Relaxed point defects in InGe6Se8 (R-3)

Each is one defect in a periodic cell, named by the atoms that it adds and removes. Nearby atoms may have rearranged, and its site needn't be the most stable one. Unless it was free, the lattice is the bulk crystal's, which may come from another functional.

One In vacancy (Ge24In3Se32), relaxed in r2SCAN+rVV10:
59
Lattice="0 10.6758 5.1111 9.2455 -5.3379 5.1111 9.2455 5.3379 -5.1111" pbc="T T T"
Se 7.862 1.893 -1.576
Se 12.921 5.857 -1.576
Se 6.959 8.257 -1.576
Se 9.247 5.336 -0.807
Ge 5.689 0.797 -0.614
Ge 14.957 4.524 -0.614
Ge 7.095 10.686 -0.614
Ge 11.617 2.775 -0.508
Ge 5.845 4.563 -0.508
Ge 10.28 8.668 -0.508
Ge 14.925 0.746 0.009
Ge 2.433 2.714 0.009
Ge 10.383 12.548 0.009
Ge 8.135 3.405 0.393
Ge 11.476 5.338 0.393
Ge 8.131 7.265 0.393
Se 4.727 2.715 0.854
Se 13.777 2.732 0.854
Se 9.237 10.561 0.854
Se 6.912 -0.284 1.311
Se 15.282 6.123 1.311
Se 5.548 10.168 1.311
Se 10.119 2.123 1.393
Se 6.03 6.187 1.393
Se 11.593 7.697 1.393
Se 16.213 -0.51 1.512
Se 0.702 2.225 1.512
Se 10.826 14.291 1.512
Se 13.149 0.421 3.288
Se 3.041 4.414 3.288
Se 11.552 11.171 3.288
Se 6.923 3.028 3.638
Se 12.408 4.477 3.638
Se 8.411 8.502 3.638
Se 9.064 -0.208 3.971
Se 14.14 7.949 3.971
Se 4.538 8.266 3.971
Ge 10.277 3.369 4.518
Ge 7.029 5.427 4.518
Ge 10.435 7.211 4.518
Ge 11.357 -0.132 4.755
Ge 3.457 6.242 4.755
Ge 12.927 9.896 4.755
In 13.878 2.613 4.955
In 4.574 2.686 4.955
In 9.29 10.707 4.955
Ge 8.005 -2.148 5.382
Ge 16.35 8.002 5.382
Ge 3.387 10.153 5.382
Ge 8.147 1.788 5.478
Ge 12.869 6.157 5.478
Ge 6.725 8.062 5.478
Se 9.247 5.336 5.867
Se 11.53 1.807 6.266
Se 5.05 5.123 6.266
Se 11.162 9.077 6.266
Se 8.909 2.878 8.656
Se 11.545 6.271 8.656
Se 7.288 6.858 8.656
